Relaxed structures from a DFT study of the gas-phase abstraction Al(C2H5)3 + CH3 → Al(C2H4)(C2H5)2 + CH4

They can include metastable forms and fragments. Learned potentials proposed many of the starting structures.

A free molecule (1 Al, 6 C and 14 H atoms, doublet), relaxed in ωB97X-D3(BJ):
21
pbc="F F F"
Al 0.261 0.011 0.116
C -1.348 -0.582 -1.097
H -1.659 -1.603 -0.852
H -1.13 -0.381 -2.151
C -1.749 0.504 -0.238
H -1.828 1.516 -0.65
H -2.356 0.293 0.649
C 0.606 -1.099 1.694
H 1.464 -1.761 1.473
H 0.966 -0.441 2.508
C -0.585 -1.934 2.187
H -0.34 -2.543 3.075
H -1.443 -1.298 2.463
H -0.943 -2.631 1.41
C 1.591 1.178 -0.725
H 2.487 0.574 -0.963
H 1.941 1.904 0.034
C 1.116 1.924 -1.98
H 1.897 2.576 -2.409
H 0.809 1.226 -2.776
H 0.245 2.566 -1.767

The reactants' complex (1 Al, 7 C and 18 H atoms, doublet), relaxed in ωB97X-D3(BJ):
26
pbc="F F F"
Al 0.339 0.32 0.621
C 0.764 -1.52 1.19
H 1.53 -1.42 1.985
H -0.106 -1.976 1.697
C 1.295 -2.452 0.092
H 2.173 -2.02 -0.416
H 0.538 -2.634 -0.691
H 1.598 -3.443 0.474
C -1.357 -0.285 -1.054
H -0.619 -0.707 -1.746
H -1.596 0.776 -1.192
C -2.349 -1.179 -0.396
H -1.906 -2.145 -0.113
H -2.79 -0.711 0.498
H -3.184 -1.392 -1.094
C 1.56 1.215 -0.643
H 2.498 1.413 -0.086
H 1.857 0.518 -1.449
C 1.038 2.529 -1.242
H 0.133 2.368 -1.853
H 1.775 3.029 -1.896
H 0.761 3.251 -0.456
C -0.818 1.436 1.756
H -0.215 1.932 2.539
H -1.598 0.858 2.28
H -1.319 2.243 1.193
